Relaxed point defects in Cu3VO4 (I-42m)

Each is one defect in a periodic cell, named by the atoms that it adds and removes. Nearby atoms may have rearranged, and its site needn't be the most stable one. Unless it was free, the lattice is the bulk crystal's, which may come from another functional.

One O vacancy (Cu30O39V10), relaxed in r2SCAN:
79
Lattice="-4.5348 0 8.9276 -9.0696 4.5348 0 2.2674 -11.337 -4.4638" pbc="T T T"
Cu -6.706 -6.69 -4.007
O -1.121 -7.952 -3.624
O 0.962 -9.894 -3.507
Cu -2.119 -8.988 -2.231
Cu -0.114 -6.87 -2.239
Cu -2.779 -4.518 -2.158
Cu -4.562 -2.723 -2.108
Cu -4.868 -6.552 -1.98
Cu -6.584 -4.849 -1.966
O -3.298 -7.691 -1.133
O -1.298 -5.671 -1.097
O -7.735 -3.246 -1.081
O -5.736 -1.294 -1.051
O -1.29 -10.373 -1.024
O -7.834 1.146 -0.935
O -3.138 -3.153 -0.815
Cu 0.026 -9.072 -0.67
Cu -4.866 -4.833 -0.221
V -6.788 -6.831 -0.11
V -2.282 -6.704 -0.074
V -6.74 2.187 -0.058
V -6.725 -2.284 0.007
V -2.105 -2.168 0.172
Cu -4.545 -0.234 0.204
Cu -9.195 -0.131 0.271
O -1.269 -7.808 0.837
O -5.751 -7.842 0.851
O -7.724 -5.791 0.901
O -3.385 -5.747 0.933
O -5.784 -3.401 1.013
O -7.767 -1.308 1.019
O -5.702 1.24 0.981
O -7.655 3.253 0.972
O -1.11 -3.196 1.193
O -3.108 -1.157 1.204
Cu -4.805 -6.732 2.132
Cu -2.225 -4.709 2.129
Cu -4.649 -2.218 2.141
Cu -2.142 -8.98 2.186
Cu -8.98 -6.441 2.248
Cu -9.412 -2.249 2.197
Cu -6.556 -0.178 2.2
Cu -7.103 -4.509 2.261
Cu -1.755 0.076 2.266
Cu -8.985 2.705 2.278
O -3.63 -8.028 3.279
O -5.535 -5.444 3.433
O -3.48 -3.541 3.397
O -7.988 0.903 3.443
O -10.171 -5.537 3.512
O -8.167 -3.43 3.481
O -5.502 -1.095 3.601
O -10.066 -0.959 3.559
O -10.216 3.372 3.632
Cu -6.803 2.308 3.86
Cu -6.908 -6.734 3.952
Cu -2.282 -6.898 4.138
V -4.627 -9 4.349
V -9.113 -4.503 4.487
V -4.462 -4.525 4.472
V -9.012 0.022 4.546
V -4.53 0.002 4.546
Cu -2.467 -2.398 4.71
Cu -6.826 -2.319 5.159
O -8.088 -5.619 5.403
O -3.499 -5.629 5.431
O -5.49 -3.585 5.531
O -10.222 -3.527 5.465
O -10.013 1.056 5.535
O -5.536 1.057 5.493
O -8.09 -1.003 5.614
O -3.449 -0.895 5.609
Cu -11.424 0.014 6.633
Cu -4.461 -2.295 6.684
Cu -6.612 -0.096 6.735
Cu -8.847 2.316 6.683
O -10.36 3.196 7.773
O -7.825 1.159 7.915
O -5.617 -1.198 8.067

One interstitial H atom (Cu15HO20V5, net moment 1 μB), relaxed in r2SCAN with the lattice free:
41
Lattice="-2.4465 -6.7988 4.5913 6.7616 -2.1778 4.4289 2.2979 6.7766 4.478" pbc="T T T"
Cu 0.495 -2.279 2.27
Cu 2.137 0.017 2.34
O 3.67 -1.016 3.244
O 1.016 1.083 3.546
O 0.962 -3.493 3.728
Cu 2.376 -2.092 4.2
V 4.646 0.036 4.267
V -0.026 0.008 4.583
V -0.042 -4.505 4.778
Cu 2.102 2.164 5.059
O 5.623 -0.984 5.338
O 3.633 1.045 5.26
O 3.529 5.622 5.39
O 1.097 -1.12 5.453
O 3.39 -3.397 5.612
O 0.922 -5.583 5.698
O -1.064 -3.557 5.842
Cu 4.38 -1.797 6.605
Cu 2.155 -4.444 6.845
Cu -0.083 -1.943 6.838
Cu 6.527 -0.042 6.821
Cu 1.65 0.066 6.833
Cu 3.97 2.15 6.779
O 5.783 -3.184 7.665
O 3.231 -5.778 7.883
O 3.04 -1.242 7.932
H 5.145 -3.84 7.997
O 1.075 -3.23 7.996
O 5.659 1.388 8.013
O 7.707 3.255 8.078
O 1.219 1.348 8.196
Cu 4.364 0.046 8.442
Cu -0.137 -0.017 8.688
V 2.076 -2.261 9.004
V 6.658 2.318 9.116
O 5.505 -1.126 9.797
Cu 4.322 -4.557 10.017
O 3.091 -3.224 10.037
O 7.645 1.303 10.123
Cu 4.858 -2.27 11.206
Cu 6.633 -0.245 11.163

N in place of one O atom (Cu30NO39V10, charge -1), loosely relaxed in r2SCAN:
80
Lattice="-4.5348 0 8.9276 -9.0696 4.5348 0 -6.8022 -6.8022 -4.4638" pbc="T T T"
Cu -15.877 -2.191 -3.966
O -10.211 -3.395 -3.534
O -8.08 -5.399 -3.273
Cu -11.671 0.011 -2.314
Cu -11.266 -4.476 -2.195
Cu -9.08 -2.456 -2.195
Cu -6.414 -4.605 -2.126
Cu -14.017 -2.291 -2.091
O -10.378 -1.223 -1.145
O -7.807 1.165 -1.071
O -12.402 -3.288 -1.037
O -7.773 -3.282 -0.955
O -5.744 -1.388 -1.024
O -12.186 1.369 -0.901
N -14.85 -1.228 -0.753
Cu -9.106 -4.588 -0.457
Cu -4.533 -0.018 -0.495
Cu -13.532 0.054 -0.418
Cu -9.098 -0.084 -0.184
V -11.329 -2.266 -0.073
V -6.728 2.149 -0.079
V -6.793 -2.277 0.104
V -11.181 2.423 0.105
Cu -13.634 -4.393 0.196
V -15.889 -2.226 0.223
O -10.272 -3.28 0.908
O -7.693 3.234 0.912
O -12.236 -1.164 0.97
O -7.838 -1.213 1.038
O -3.321 -1.136 0.966
O -5.71 1.21 1.007
O -10.14 1.341 1.043
O -17.055 -1.152 1.051
O -5.823 -3.227 1.193
O -14.929 -3.316 1.288
Cu -13.422 -2.235 2.069
Cu -11.377 0.252 2.138
Cu -11.253 -4.425 2.193
Cu -9.057 -2.406 2.241
Cu -4.51 -2.102 2.234
Cu -2.201 -0.178 2.241
Cu -6.713 0.007 2.241
Cu -18.143 -2.242 2.339
Cu -15.868 -0.143 2.266
Cu -9.034 2.572 2.287
O -10.04 -0.92 3.267
O -3.602 0.908 3.434
O -7.995 1.1 3.424
O -10.19 -5.566 3.472
O -12.606 -3.516 3.462
O -8.038 -3.545 3.48
O -14.573 -1.103 3.458
O -12.696 0.951 3.451
O -5.669 -1.098 3.575
O -10.119 3.557 3.626
Cu -16.081 -2.213 4.141
Cu -11.296 -2.198 4.053
Cu -11.527 2.317 4.092
V -9.12 -4.553 4.445
V -9.06 0.059 4.356
V -13.582 -0.125 4.527
V -4.601 -0.061 4.527
V -13.608 -4.444 4.558
Cu -6.86 -2.391 4.921
O -10.215 -3.447 5.34
O -10.207 1.039 5.279
O -17.211 -1.141 5.422
O -8.169 -1.041 5.43
O -12.514 -1.122 5.501
O -5.558 1.035 5.524
O -12.628 3.488 5.545
O -14.591 0.878 5.574
Cu -6.89 -0.079 6.607
Cu -9.046 1.821 6.618
Cu -9.012 -2.68 6.665
Cu -11.151 -0.063 6.665
Cu -13.745 2.283 6.753
O -10.286 3.12 7.76
O -5.697 -1.068 7.978
O -7.718 1.271 7.987

N in place of one O atom (Cu30NO39V10, charge +1, atomic moments summing to 2 μB), loosely relaxed in r2SCAN:
80
Lattice="-4.5348 0 8.9276 -9.0696 4.5348 0 -6.8022 -6.8022 -4.4638" pbc="T T T"
Cu -15.906 -2.269 -3.995
O -8.071 -5.478 -3.252
O -10.107 -3.434 -3.348
Cu -11.637 0.046 -2.285
Cu -11.394 -4.532 -2.16
Cu -8.964 -2.169 -2.168
Cu -6.52 -4.626 -2.109
Cu -13.948 -2.268 -2.07
O -10.327 -5.857 -1.065
O -10.421 -1.244 -1.107
O -7.762 1.222 -1.1
O -12.48 -3.286 -1.026
O -7.8 -3.333 -0.995
O -5.794 -1.361 -0.993
O -12.311 1.362 -0.986
N -14.864 -1.225 -0.797
Cu -4.557 -0.005 -0.455
Cu -9.043 -0.059 -0.4
Cu -13.617 0.069 -0.252
Cu -9.127 -4.541 -0.179
V -11.42 -2.248 -0.06
V -6.736 2.192 -0.036
V -11.256 2.387 0.003
V -6.823 -2.32 0.085
V -15.893 -2.221 0.223
Cu -13.649 -4.53 0.326
O -10.176 1.242 0.839
O -10.356 -3.259 0.914
O -3.364 -1.157 0.904
O -7.864 -1.29 1.046
O -12.343 -1.142 0.973
O -5.737 1.184 0.997
O -7.73 3.226 0.985
O -5.768 -3.289 1.109
O -17.023 -1.16 1.115
O -14.871 -3.273 1.245
Cu -11.317 0.313 2.117
Cu -13.349 -2.308 2.181
Cu -4.459 -2.167 2.241
Cu -2.261 -0.316 2.239
Cu -6.81 -0.014 2.225
Cu -9.269 2.339 2.204
Cu -11.141 -4.469 2.253
Cu -9.105 -2.406 2.262
Cu -18.178 -2.316 2.307
Cu -15.804 -0.121 2.304
O -10.052 -0.896 3.27
O -17.06 -3.609 3.39
O -12.667 0.945 3.437
O -8.016 1.141 3.377
O -10.156 -5.613 3.513
O -8.033 -3.557 3.472
O -12.571 -3.536 3.546
O -14.57 -1.135 3.493
O -5.609 -1.059 3.502
O -10.057 3.571 3.581
Cu -11.21 -2.226 4.064
Cu -11.42 2.282 4.095
V -9.048 0.092 4.338
Cu -15.969 -2.278 4.369
V -9.112 -4.546 4.458
V -13.576 -0.108 4.521
V -4.541 -0.038 4.463
V -13.592 -4.465 4.634
Cu -6.776 -2.354 4.815
O -10.167 1.089 5.3
O -10.148 -3.476 5.433
O -8.061 -0.974 5.363
O -17.203 -1.101 5.463
O -12.451 -1.068 5.466
O -5.476 1.038 5.511
O -12.567 3.476 5.461
O -14.578 0.9 5.565
Cu -9.029 -2.285 6.59
Cu -6.908 0.086 6.632
Cu -9.02 1.94 6.637
Cu -11.091 -0.027 6.671
Cu -13.675 2.347 6.717
O -5.745 -1.095 7.915
O -7.752 1.308 8.043

N in place of one O atom (Cu30NO39V10, atomic moments summing to 1 μB), loosely relaxed in r2SCAN:
80
Lattice="-4.5348 0 8.9276 -9.0696 4.5348 0 -6.8022 -6.8022 -4.4638" pbc="T T T"
Cu -15.929 -2.289 -3.957
O -10.163 -3.425 -3.55
O -8.115 -5.442 -3.337
Cu -11.289 -4.463 -2.21
Cu -9.089 -2.403 -2.184
Cu -11.636 0.011 -2.221
Cu -13.974 -2.355 -2.088
Cu -6.663 -4.826 -2.048
O -10.381 -1.232 -1.098
O -7.794 1.181 -1.093
O -12.423 -3.3 -1.032
O -7.76 -3.303 -0.99
O -12.294 1.403 -0.977
O -5.788 -1.324 -0.915
N -14.733 -1.249 -0.769
Cu -9.091 -4.594 -0.499
Cu -4.506 0.039 -0.449
Cu -13.546 0.108 -0.295
Cu -9.035 -0.089 -0.232
V -6.722 2.156 -0.092
V -11.363 -2.263 -0.047
V -6.819 -2.304 0.135
V -11.25 2.38 0.065
Cu -13.651 -4.514 0.165
V -15.82 -2.265 0.174
O -10.284 -3.28 0.9
O -3.352 -1.142 0.946
O -10.195 1.252 0.945
O -7.704 3.197 0.944
O -16.958 -1.183 1.003
O -12.247 -1.206 1.04
O -5.697 1.202 0.971
O -7.891 -1.285 1.088
O -14.855 -3.323 1.247
O -5.813 -3.287 1.179
Cu -13.465 -2.227 2.179
Cu -4.471 -2.185 2.238
Cu -6.738 -0.037 2.179
Cu -11.343 0.28 2.193
Cu -9.112 2.396 2.214
Cu -11.016 -4.438 2.289
Cu -9.105 -2.52 2.308
Cu -18.137 -2.013 2.313
Cu -2.225 -0.289 2.258
Cu -16.027 -0.062 2.312
O -17.122 -3.599 3.317
O -10.058 -0.944 3.296
O -3.565 0.917 3.384
O -7.992 1.078 3.381
O -12.508 -3.468 3.48
O -14.595 -1.08 3.48
O -5.598 -1.046 3.537
O -12.681 0.942 3.489
O -10.209 -5.637 3.614
O -7.992 -3.488 3.616
O -10.04 3.509 3.582
Cu -11.476 2.312 4.131
Cu -16.071 -2.201 4.193
V -9.06 0.06 4.348
Cu -11.126 -2.227 4.371
V -9.097 -4.561 4.512
V -13.574 -4.435 4.48
V -4.546 -0.025 4.52
V -13.592 -0.12 4.556
Cu -6.718 -2.269 4.909
O -10.177 1.059 5.294
O -8.084 -0.969 5.424
O -10.147 -3.57 5.543
O -17.191 -1.125 5.506
O -12.513 -1.109 5.526
O -5.447 1.109 5.533
O -12.543 3.544 5.534
O -14.595 0.882 5.604
Cu -9.116 -2.24 6.618
Cu -6.719 -0.043 6.575
Cu -9.099 1.965 6.646
Cu -11.097 -0.059 6.659
Cu -13.692 2.359 6.679
O -7.682 1.286 7.89
O -5.704 -1.129 7.98
